Relaxed surfaces of Cu2TeSeSr2Ba2MgScO5F (P4/nmm)

Miller indices refer to the conventional cell with roughly a = 4.1 Å, c = 31.8 Å. A slab's termination, or an adsorbate's site, needn't be the most stable one. Unless it was free, the lattice is the bulk crystal's, which may come from another functional.

A (001) slab (4 Ba, 4 Cu, 2 F, 2 Mg, 10 O, 2 Sc, 2 Se, 4 Sr and 2 Te atoms), relaxed in r2SCAN+rVV10:
32
Lattice="4.0743 0 0 0 4.0743 0 0 0 45.4884" pbc="T T F"
F 1.019 1.019 7.601
Ba 3.056 3.056 8.09
Mg 1.019 1.019 9.728
O 3.056 1.019 9.805
O 1.019 3.056 9.805
Sr 3.056 3.056 11.419
Te 1.019 1.019 13.097
Cu 3.056 1.019 14.762
Cu 1.019 3.056 14.762
Se 3.056 3.056 16.215
Sr 1.019 1.019 17.661
O 3.056 1.019 19.191
O 1.019 3.056 19.191
Sc 3.056 3.056 19.514
Ba 1.019 1.019 21.324
O 3.056 3.056 21.522
O 1.019 1.019 23.967
Ba 3.056 3.056 24.165
Sc 1.019 1.019 25.974
O 3.056 1.019 26.297
O 1.019 3.056 26.297
Sr 3.056 3.056 27.827
Se 1.019 1.019 29.273
Cu 3.056 1.019 30.726
Cu 1.019 3.056 30.726
Te 3.056 3.056 32.391
Sr 1.019 1.019 34.07
O 3.056 1.019 35.683
O 1.019 3.056 35.683
Mg 3.056 3.056 35.761
Ba 1.019 1.019 37.398
F 3.056 3.056 37.887

A (001) slab (8 Ba, 8 Cu, 4 F, 4 Mg, 20 O, 4 Sc, 4 Se, 8 Sr and 4 Te atoms), relaxed in r2SCAN+rVV10 with the first 32 atoms held:
64
Lattice="4.0743 0 0 0 4.0743 0 0 0 77.3358" pbc="T T F"
O 1.019 1.019 23.938
Ba 3.056 3.056 24.138
Sc 1.019 1.019 25.928
O 3.056 1.019 26.232
O 1.019 3.056 26.232
Sr 3.056 3.056 27.728
Se 1.019 1.019 29.107
Cu 3.056 1.019 30.542
Cu 1.019 3.056 30.542
Te 3.056 3.056 32.18
Sr 1.019 1.019 33.771
O 3.056 1.019 35.344
O 1.019 3.056 35.344
Mg 3.056 3.056 35.388
Ba 1.019 1.019 37.037
F 3.056 3.056 37.588
F 1.019 1.019 39.747
Ba 3.056 3.056 40.299
Mg 1.019 1.019 41.948
O 3.056 1.019 41.991
O 1.019 3.056 41.991
Sr 3.056 3.056 43.565
Te 1.019 1.019 45.156
Cu 3.056 1.019 46.793
Cu 1.019 3.056 46.793
Se 3.056 3.056 48.229
Sr 1.019 1.019 49.608
O 3.056 1.019 51.103
O 1.019 3.056 51.103
Sc 3.056 3.056 51.407
Ba 1.019 1.019 53.198
O 3.056 3.056 53.397
F 1.019 1.019 7.559
Ba 3.056 3.056 8.048
Mg 1.019 1.019 9.685
O 3.056 1.019 9.763
O 1.019 3.056 9.763
Sr 3.056 3.056 11.376
Te 1.019 1.019 13.064
Cu 3.056 1.019 14.727
Cu 1.019 3.056 14.727
Se 3.056 3.056 16.177
Sr 1.019 1.019 17.63
O 3.056 1.019 19.162
O 1.019 3.056 19.162
Sc 3.056 3.056 19.486
Ba 1.019 1.019 21.294
O 3.056 3.056 21.493
O 1.019 1.019 55.843
Ba 3.056 3.056 56.041
Sc 1.019 1.019 57.849
O 3.056 1.019 58.174
O 1.019 3.056 58.174
Sr 3.056 3.056 59.706
Se 1.019 1.019 61.159
Cu 3.056 1.019 62.609
Cu 1.019 3.056 62.609
Te 3.056 3.056 64.272
Sr 1.019 1.019 65.959
O 3.056 1.019 67.573
O 1.019 3.056 67.573
Mg 3.056 3.056 67.651
Ba 1.019 1.019 69.288
F 3.056 3.056 69.777
